Relaxed crystal structures

Ti2VCoZnSi (P4/nmm), relaxed in r2SCAN:
{"group": "P4/nmm", "origin": 2, "cell": {"a": 3.517, "c": 13.771}, "sites": [["Ti", "2c", 0.25, 0.25, 0.1823], ["Ti", "2c", 0.25, 0.25, 0.6791], ["V", "2a", 0.75, 0.25, 0], ["Co", "2b", 0.75, 0.25, 0.5], ["Zn", "2c", 0.25, 0.25, 0.3749], ["Si", "2c", 0.25, 0.25, 0.8679]]}

Ti2VCoZnSi (P21/m), relaxed in r2SCAN:
{"group": "P2_1/m", "cell": {"a": 4.898, "b": 7.933, "c": 5.014, "beta": 122.05}, "sites": [["Ti", "4f", 0.3334, 0.0616, 0.6596], ["Si", "2a", 0, 0, 0], ["V", "2e", 0.8271, 0.25, 0.6561], ["Co", "2e", 0.3372, 0.25, 0.1795], ["Zn", "2e", 0.8212, 0.25, 0.1666]]}

Ti2VCoZnSi (P4/nmm), relaxed in r2SCAN:
{"group": "P4/nmm", "origin": 2, "cell": {"a": 4.278, "c": 9.156}, "sites": [["V", "2a", 0.75, 0.25, 0], ["Co", "2c", 0.25, 0.25, 0.1565], ["Si", "2c", 0.25, 0.25, 0.8551], ["Ti", "4f", 0.75, 0.25, 0.3203], ["Zn", "2c", 0.25, 0.25, 0.492]]}

Ti2VCoZnSi (P4/nmm), relaxed in r2SCAN:
{"group": "P4/nmm", "origin": 2, "cell": {"a": 4.151, "c": 57.409}, "sites": [["Ti", "2a", 0.75, 0.25, 0], ["Ti", "2c", 0.25, 0.25, 0.0326], ["Si", "2c", 0.25, 0.25, 0.9686], ["V", "4f", 0.75, 0.25, 0.0601], ["Si", "2c", 0.25, 0.25, 0.0879], ["Ti", "2c", 0.25, 0.25, 0.9121], ["V", "4f", 0.75, 0.25, 0.1158], ["Ti", "2c", 0.25, 0.25, 0.1436], ["Si", "2c", 0.25, 0.25, 0.8565], ["V", "4f", 0.75, 0.25, 0.1713], ["Si", "2c", 0.25, 0.25, 0.1993], ["Ti", "2c", 0.25, 0.25, 0.8005], ["Co", "4f", 0.75, 0.25, 0.2234], ["Ti", "2c", 0.25, 0.25, 0.248], ["Si", "2c", 0.25, 0.25, 0.752], ["Co", "4f", 0.75, 0.25, 0.2719], ["Si", "2c", 0.25, 0.25, 0.2969], ["Ti", "2c", 0.25, 0.25, 0.7037], ["Co", "4f", 0.75, 0.25, 0.3211], ["Ti", "2c", 0.25, 0.25, 0.3463], ["Ti", "2c", 0.25, 0.25, 0.6514], ["Zn", "4f", 0.75, 0.25, 0.3787], ["Ti", "2c", 0.25, 0.25, 0.4097], ["Ti", "2c", 0.25, 0.25, 0.5902], ["Zn", "4f", 0.75, 0.25, 0.4419], ["Ti", "2c", 0.25, 0.25, 0.4715], ["Zn", "2c", 0.25, 0.25, 0.5289], ["Zn", "2b", 0.75, 0.25, 0.5]]}

TiV2Si (F-43m), relaxed in r2SCAN:
{"group": "F-43m", "cell": {"a": 6.06}, "sites": [["Ti", "4a", 0, 0, 0], ["V", "4b", 0.5, 0.5, 0.5], ["V", "4c", 0.25, 0.25, 0.25], ["Si", "4d", 0.75, 0.75, 0.75]]}

Ti2VCoZnSi (P-4m2), relaxed in r2SCAN:
{"group": "P-4m2", "cell": {"a": 4.135, "c": 57.474}, "sites": [["Ti", "1a", 0, 0, 0], ["Ti", "1b", 0.5, 0.5, 0], ["V", "2g", 0, 0.5, 0.03], ["Si", "2g", 0, 0.5, 0.9706], ["Ti", "2e", 0, 0, 0.0571], ["V", "2f", 0.5, 0.5, 0.0574], ["Si", "2g", 0, 0.5, 0.0848], ["V", "2g", 0, 0.5, 0.9149], ["V", "2e", 0, 0, 0.1127], ["Ti", "2f", 0.5, 0.5, 0.1126], ["V", "2g", 0, 0.5, 0.1402], ["Si", "2g", 0, 0.5, 0.8595], ["Ti", "2e", 0, 0, 0.1682], ["V", "2f", 0.5, 0.5, 0.1682], ["Si", "2g", 0, 0.5, 0.1972], ["Ti", "2g", 0, 0.5, 0.802], ["Co", "2e", 0, 0, 0.2219], ["Co", "2f", 0.5, 0.5, 0.2222], ["Ti", "2g", 0, 0.5, 0.2463], ["Si", "2g", 0, 0.5, 0.7535], ["Co", "2e", 0, 0, 0.2705], ["Co", "2f", 0.5, 0.5, 0.2705], ["Si", "2g", 0, 0.5, 0.2955], ["Ti", "2g", 0, 0.5, 0.7051], ["Co", "2e", 0, 0, 0.3196], ["Co", "2f", 0.5, 0.5, 0.3196], ["Ti", "2g", 0, 0.5, 0.3451], ["Ti", "2g", 0, 0.5, 0.6524], ["Zn", "2e", 0, 0, 0.3778], ["Zn", "2f", 0.5, 0.5, 0.3778], ["Ti", "2g", 0, 0.5, 0.4091], ["Ti", "2g", 0, 0.5, 0.5908], ["Zn", "2e", 0, 0, 0.4414], ["Zn", "2f", 0.5, 0.5, 0.4413], ["Ti", "2g", 0, 0.5, 0.4712], ["Zn", "2g", 0, 0.5, 0.5292], ["Zn", "1d", 0, 0, 0.5], ["Zn", "1c", 0.5, 0.5, 0.5]]}

Ti2VCoZnSi (Pmmn), relaxed in r2SCAN:
{"group": "Pmmn", "origin": 2, "cell": {"a": 3.181, "b": 4.013, "c": 78.711}, "sites": [["V", "2b", 0.25, 0.75, 0.0016], ["Si", "2a", 0.25, 0.25, 0.0227], ["Ti", "2a", 0.25, 0.25, 0.9691], ["Ti", "2a", 0.25, 0.25, 0.0561], ["Si", "2a", 0.25, 0.25, 0.9357], ["V", "2b", 0.25, 0.75, 0.0886], ["V", "2b", 0.25, 0.75, 0.9146], ["Si", "2a", 0.25, 0.25, 0.1097], ["Ti", "2a", 0.25, 0.25, 0.8821], ["Ti", "2a", 0.25, 0.25, 0.1431], ["Si", "2a", 0.25, 0.25, 0.8487], ["V", "2b", 0.25, 0.75, 0.1756], ["V", "2b", 0.25, 0.75, 0.8276], ["Si", "2a", 0.25, 0.25, 0.1968], ["Ti", "2a", 0.25, 0.25, 0.7953], ["Ti", "2a", 0.25, 0.25, 0.2304], ["Si", "2a", 0.25, 0.25, 0.7628], ["Co", "2b", 0.25, 0.75, 0.7415], ["V", "2b", 0.25, 0.75, 0.2611], ["Ti", "2a", 0.25, 0.25, 0.285], ["Co", "2a", 0.25, 0.25, 0.713], ["Ti", "2b", 0.25, 0.75, 0.3124], ["Zn", "2b", 0.25, 0.75, 0.6867], ["Zn", "2a", 0.25, 0.25, 0.3391], ["Zn", "2a", 0.25, 0.25, 0.6587], ["Ti", "2b", 0.25, 0.75, 0.6324], ["Co", "2b", 0.25, 0.75, 0.3664], ["Ti", "2a", 0.25, 0.25, 0.607], ["Co", "2a", 0.25, 0.25, 0.394], ["Zn", "2b", 0.25, 0.75, 0.4212], ["Zn", "2b", 0.25, 0.75, 0.5809], ["Ti", "2a", 0.25, 0.25, 0.4473], ["Co", "2a", 0.25, 0.25, 0.5537], ["Ti", "2b", 0.25, 0.75, 0.4729], ["Co", "2b", 0.25, 0.75, 0.5262], ["Zn", "2a", 0.25, 0.25, 0.499]]}

Ti2VCoZnSi (Pmmn), relaxed in r2SCAN:
{"group": "Pmmn", "origin": 2, "cell": {"a": 3.147, "b": 4.017, "c": 79.611}, "sites": [["V", "2b", 0.25, 0.75, 0.0016], ["Si", "2a", 0.25, 0.25, 0.0225], ["Ti", "2a", 0.25, 0.25, 0.9694], ["Ti", "2a", 0.25, 0.25, 0.0556], ["Si", "2a", 0.25, 0.25, 0.9363], ["V", "2b", 0.25, 0.75, 0.0878], ["V", "2b", 0.25, 0.75, 0.9154], ["Si", "2a", 0.25, 0.25, 0.1087], ["Ti", "2a", 0.25, 0.25, 0.8832], ["Ti", "2a", 0.25, 0.25, 0.1417], ["Si", "2a", 0.25, 0.25, 0.8501], ["V", "2b", 0.25, 0.75, 0.174], ["V", "2b", 0.25, 0.75, 0.8292], ["Si", "2a", 0.25, 0.25, 0.195], ["Ti", "2a", 0.25, 0.25, 0.7971], ["Ti", "2a", 0.25, 0.25, 0.2283], ["Si", "2a", 0.25, 0.25, 0.765], ["Co", "2b", 0.25, 0.75, 0.7438], ["V", "2b", 0.25, 0.75, 0.2588], ["Ti", "2a", 0.25, 0.25, 0.283], ["Co", "2a", 0.25, 0.25, 0.7164], ["Ti", "2b", 0.25, 0.75, 0.3097], ["Co", "2b", 0.25, 0.75, 0.6901], ["Ti", "2a", 0.25, 0.25, 0.3363], ["Co", "2a", 0.25, 0.25, 0.6637], ["Ti", "2b", 0.25, 0.75, 0.3629], ["Co", "2b", 0.25, 0.75, 0.637], ["Ti", "2a", 0.25, 0.25, 0.3888], ["Co", "2a", 0.25, 0.25, 0.6104], ["Zn", "2b", 0.25, 0.75, 0.4152], ["Zn", "2b", 0.25, 0.75, 0.584], ["Zn", "2a", 0.25, 0.25, 0.4418], ["Zn", "2a", 0.25, 0.25, 0.5552], ["Ti", "2b", 0.25, 0.75, 0.4733], ["Zn", "2b", 0.25, 0.75, 0.5324], ["Zn", "2a", 0.25, 0.25, 0.4963]]}

Ti2VCoZnSi (Cmcm), relaxed in r2SCAN:
{"group": "Cmcm", "cell": {"a": 3.176, "b": 158.814, "c": 3.971}, "sites": [["Ti", "4c", 0, 0.0064, 0.25], ["Co", "4c", 0, 0.4931, 0.25], ["Zn", "4c", 0, 0.9806, 0.25], ["Zn", "4c", 0, 0.5203, 0.25], ["Ti", "4c", 0, 0.4666, 0.25], ["Co", "4c", 0, 0.0328, 0.25], ["Ti", "4c", 0, 0.5461, 0.25], ["Co", "4c", 0, 0.9534, 0.25], ["Zn", "4c", 0, 0.0601, 0.25], ["Zn", "4c", 0, 0.4409, 0.25], ["Ti", "4c", 0, 0.9269, 0.25], ["Co", "4c", 0, 0.5725, 0.25], ["Ti", "4c", 0, 0.0859, 0.25], ["Co", "4c", 0, 0.414, 0.25], ["Zn", "4c", 0, 0.9009, 0.25], ["Zn", "4c", 0, 0.5994, 0.25], ["Co", "4c", 0, 0.1111, 0.25], ["Ti", "4c", 0, 0.3861, 0.25], ["Ti", "4c", 0, 0.1261, 0.25], ["Si", "4c", 0, 0.3694, 0.25], ["V", "4c", 0, 0.8574, 0.25], ["V", "4c", 0, 0.641, 0.25], ["Si", "4c", 0, 0.1531, 0.25], ["Ti", "4c", 0, 0.3428, 0.25], ["Ti", "4c", 0, 0.1697, 0.25], ["Si", "4c", 0, 0.3262, 0.25], ["V", "4c", 0, 0.8142, 0.25], ["V", "4c", 0, 0.6843, 0.25], ["Si", "4c", 0, 0.1964, 0.25], ["Ti", "4c", 0, 0.2995, 0.25], ["Ti", "4c", 0, 0.2129, 0.25], ["Si", "4c", 0, 0.2829, 0.25], ["V", "4c", 0, 0.7709, 0.25], ["V", "4c", 0, 0.7276, 0.25], ["Si", "4c", 0, 0.2397, 0.25], ["Ti", "4c", 0, 0.2562, 0.25]]}

Ti2VCoZnSi (Pc), relaxed in r2SCAN:
{"group": "Pc", "cell": {"a": 8.52, "b": 7.834, "c": 9.82, "beta": 90.81}, "sites": [["Ti", "2a", 0, 0.1779, 0], ["Ti", "2a", 0.0038, 0.1795, 0.5052], ["Ti", "2a", 0.1674, 0.3041, 0.7613], ["Ti", "2a", 0.1689, 0.3051, 0.262], ["Ti", "2a", 0.4938, 0.1846, 0.2646], ["Ti", "2a", 0.4941, 0.1821, 0.7646], ["Ti", "2a", 0.6509, 0.3096, 0.5065], ["Ti", "2a", 0.6511, 0.308, 0.0044], ["V", "2a", 0.2445, 0.0019, 0.1304], ["V", "2a", 0.4141, 0.5, 0.133], ["V", "2a", 0.7473, 0, 0.9027], ["V", "2a", 0.9923, 0.0029, 0.7466], ["Co", "2a", 0.3355, 0.2485, 0.0081], ["Co", "2a", 0.335, 0.2493, 0.5088], ["Co", "2a", 0.6414, 0.4897, 0.7542], ["Co", "2a", 0.7397, 0.0068, 0.6331], ["Zn", "2a", 0.1526, 0.499, 0.01], ["Zn", "2a", 0.8122, 0.2544, 0.2541], ["Zn", "2a", 0.903, 0.4989, 0.6308], ["Zn", "2a", 0.9043, 0.4971, 0.3868], ["Si", "2a", 0.2414, 0.0003, 0.3778], ["Si", "2a", 0.4137, 0.4994, 0.8805], ["Si", "2a", 0.4996, 0.0013, 0.5151], ["Si", "2a", 0.8075, 0.251, 0.759]]}
